Relaxed structures from a DFT study of iPrOH adsorbed on a free monolayer of MoS2, with one top S in 16 missing

They can include metastable forms and reference structures, such as a clean host or a free molecule. Learned potentials proposed many of the starting structures, and made any amorphous part.

A slab (C3H8Mo16OS31), relaxed in r2SCAN+rVV10 with the first atom held:
59
Lattice="12.6927 0 0 -6.3464 10.9922 0 0 0 24" pbc="T T F"
S 1.587 0.916 5.052
S 6.331 9.172 5.005
S 4.751 0.93 5.106
S 7.917 0.931 5.107
S 11.076 0.909 5.059
S -0.014 3.675 5.083
S 3.168 3.672 5.095
S 6.334 3.672 5.106
S 9.496 3.67 5.098
S -1.6 6.424 5.082
S 1.577 6.427 5.084
S 4.771 6.422 5.06
S 7.895 6.419 5.06
S -3.189 9.193 5.053
S -0.013 9.183 5.096
S 3.17 9.197 5.06
Mo -0.015 1.813 6.613
Mo 3.154 1.834 6.647
Mo -1.604 4.59 6.64
Mo 1.578 4.59 6.639
Mo 4.752 4.601 6.649
Mo -0.013 7.346 6.64
Mo -3.213 7.354 6.611
Mo 3.188 7.358 6.616
Mo 6.336 7.399 6.579
Mo -4.819 10.063 6.562
Mo -1.611 10.089 6.649
Mo 1.584 10.089 6.649
Mo 4.798 10.063 6.579
Mo 6.333 1.844 6.666
Mo 9.512 1.833 6.652
Mo 7.913 4.601 6.652
S 1.526 0.854 8.165
S 4.734 0.922 8.213
S 7.93 0.921 8.215
S 11.139 0.857 8.172
S -0.013 3.653 8.179
S 3.155 3.677 8.202
S 6.331 3.689 8.215
S 9.511 3.677 8.204
S -1.619 6.436 8.178
S 1.594 6.437 8.181
S 4.787 6.495 8.166
S 7.884 6.498 8.17
S -3.274 9.168 8.166
S -0.014 9.169 8.203
S 3.243 9.174 8.167
H 6.968 9.097 9.522
O 6.087 9.024 9.91
H 6.356 7.122 10.68
H 4.033 7.898 11.012
C 6.17 8.146 11.042
H -4.431 8.532 11.428
C 4.815 8.192 11.713
C 7.305 8.561 11.958
H 4.603 9.205 12.06
H 7.143 9.578 12.322
H 4.788 7.513 12.567
H 7.378 7.889 12.816

A slab (C3H8Mo16OS31), relaxed in r2SCAN+rVV10 with the first atom held:
59
Lattice="12.6927 0 0 -6.3464 10.9922 0 0 0 24" pbc="T T F"
S 1.587 0.916 5.052
S 11.075 0.919 5.048
S 4.762 6.427 5.046
S 7.897 6.429 5.044
S 3.162 9.205 5.048
S 6.33 9.184 4.995
S 4.747 0.939 5.098
S 7.912 0.94 5.097
S -0.016 3.682 5.075
S 3.166 3.68 5.088
S 6.329 3.681 5.097
S 9.495 3.681 5.085
S -1.605 6.436 5.074
S 1.57 6.435 5.074
S -3.199 9.206 5.051
S -0.017 9.193 5.088
Mo -0.016 1.82 6.606
Mo 3.152 1.843 6.641
Mo 9.509 1.844 6.639
Mo -1.608 4.599 6.63
Mo 1.574 4.599 6.631
Mo 4.75 4.611 6.641
Mo 7.911 4.612 6.638
Mo -3.216 7.367 6.605
Mo -0.017 7.355 6.631
Mo 3.181 7.367 6.603
Mo 6.329 7.404 6.555
Mo -4.825 10.067 6.57
Mo -1.615 10.099 6.643
Mo 1.581 10.099 6.641
Mo 4.79 10.067 6.564
Mo 6.33 1.854 6.657
S 1.528 0.866 8.157
S 4.732 0.932 8.207
S 7.928 0.932 8.204
S 11.132 0.864 8.157
S -0.017 3.662 8.171
S 3.153 3.688 8.195
S 6.331 3.699 8.204
S 9.507 3.688 8.193
S -1.623 6.445 8.171
S 1.588 6.445 8.17
S 4.782 6.513 8.159
S 7.875 6.51 8.154
S -3.274 9.18 8.162
S -0.017 9.178 8.195
S 3.24 9.179 8.16
H 5.963 8.546 9.57
O 6.369 9.374 9.854
H -4.417 8.074 11.226
H -4.453 10.624 11.202
H 0.345 0.483 11.32
C 6.529 9.329 11.28
H 6.756 7.178 11.376
C 7.287 8.08 11.691
H 5.533 9.322 11.746
C -5.444 10.603 11.663
H -5.326 10.666 12.745
H 7.409 8.037 12.775

A slab (C3H8Mo16OS31), relaxed in r2SCAN+rVV10 with the first atom held:
59
Lattice="12.6927 0 0 -6.3464 10.9922 0 0 0 24" pbc="T T F"
S 1.587 0.916 5.052
S 11.075 0.924 5.043
S 4.764 6.427 5.043
S 7.893 6.431 5.045
S 3.159 9.202 5.042
S 6.332 9.183 4.994
S 4.746 0.941 5.095
S 7.911 0.941 5.094
S -0.017 3.682 5.072
S 3.165 3.68 5.085
S 6.329 3.682 5.095
S 9.493 3.682 5.083
S -1.608 6.436 5.072
S 1.569 6.433 5.07
S -3.202 9.207 5.051
S -0.018 9.193 5.084
Mo -0.015 1.822 6.604
Mo 3.152 1.844 6.64
Mo 9.507 1.845 6.636
Mo -1.608 4.599 6.628
Mo 1.573 4.598 6.628
Mo 4.749 4.612 6.639
Mo 7.91 4.613 6.637
Mo -3.219 7.367 6.604
Mo -0.018 7.355 6.628
Mo 3.182 7.363 6.599
Mo 6.324 7.405 6.559
Mo -4.828 10.069 6.574
Mo -1.615 10.1 6.639
Mo 1.581 10.1 6.637
Mo 4.787 10.067 6.552
Mo 6.329 1.855 6.654
S 1.529 0.87 8.159
S 4.732 0.932 8.204
S 7.927 0.933 8.201
S 11.133 0.863 8.151
S -0.017 3.663 8.168
S 3.153 3.69 8.193
S 6.33 3.7 8.202
S 9.505 3.689 8.191
S -1.624 6.446 8.168
S 1.588 6.444 8.166
S 4.78 6.511 8.158
S 7.872 6.511 8.155
S -3.27 9.18 8.158
S -0.017 9.178 8.191
S 3.241 9.174 8.155
H 5.683 9.242 9.476
O 6.564 9.285 9.868
H 12.611 0.134 10.764
H -4.082 10.396 11.013
C 6.481 10.087 11.056
H 4.407 9.619 11.451
C -4.846 10.029 11.701
H -4.601 8.998 11.968
C 5.373 9.584 11.962
H 5.569 8.551 12.257
H -4.822 10.641 12.604
H 5.298 10.197 12.862

A slab (C3H8Mo16OS31), relaxed in r2SCAN+rVV10 with the first atom held:
59
Lattice="12.6927 0 0 -6.3464 10.9922 0 0 0 24" pbc="T T F"
S 1.587 0.916 5.052
S 6.33 9.175 5.002
S 4.75 0.933 5.102
S 7.915 0.933 5.103
S 11.076 0.908 5.06
S -0.014 3.674 5.081
S 3.168 3.674 5.092
S 6.332 3.674 5.103
S 9.496 3.672 5.093
S -1.6 6.425 5.079
S 1.577 6.428 5.081
S 4.768 6.423 5.054
S 7.897 6.419 5.052
S -3.19 9.194 5.05
S -0.013 9.185 5.093
S 3.171 9.199 5.059
Mo -0.016 1.814 6.612
Mo 3.155 1.837 6.644
Mo 9.509 1.836 6.648
Mo -1.604 4.591 6.636
Mo 1.578 4.591 6.637
Mo 4.752 4.606 6.646
Mo 7.912 4.605 6.647
Mo -0.013 7.347 6.636
Mo -3.213 7.355 6.607
Mo 3.188 7.36 6.613
Mo 6.338 7.397 6.568
Mo -4.818 10.059 6.561
Mo -1.612 10.091 6.646
Mo 1.584 10.091 6.647
Mo 4.797 10.062 6.582
Mo 6.332 1.847 6.662
S 1.529 0.855 8.16
S 4.734 0.925 8.21
S 7.929 0.924 8.212
S 11.132 0.862 8.167
S -0.014 3.655 8.177
S 3.156 3.681 8.2
S 6.332 3.692 8.211
S 9.509 3.681 8.2
S -1.619 6.436 8.175
S 1.593 6.438 8.177
S 4.79 6.504 8.164
S 7.882 6.503 8.166
S -3.272 9.166 8.164
S -0.014 9.17 8.199
S 3.239 9.173 8.166
H 6.96 9.261 9.477
O 6.092 9.281 9.898
H -0.022 0.177 10.713
C 6.175 10.132 11.05
H 4.032 10.323 11.075
H -4.409 9.793 11.381
C 4.838 10.028 11.749
C -5.351 9.724 11.931
H 4.661 8.998 12.067
H 7.214 8.694 12.271
H 4.812 10.676 12.626
H -5.277 10.375 12.804
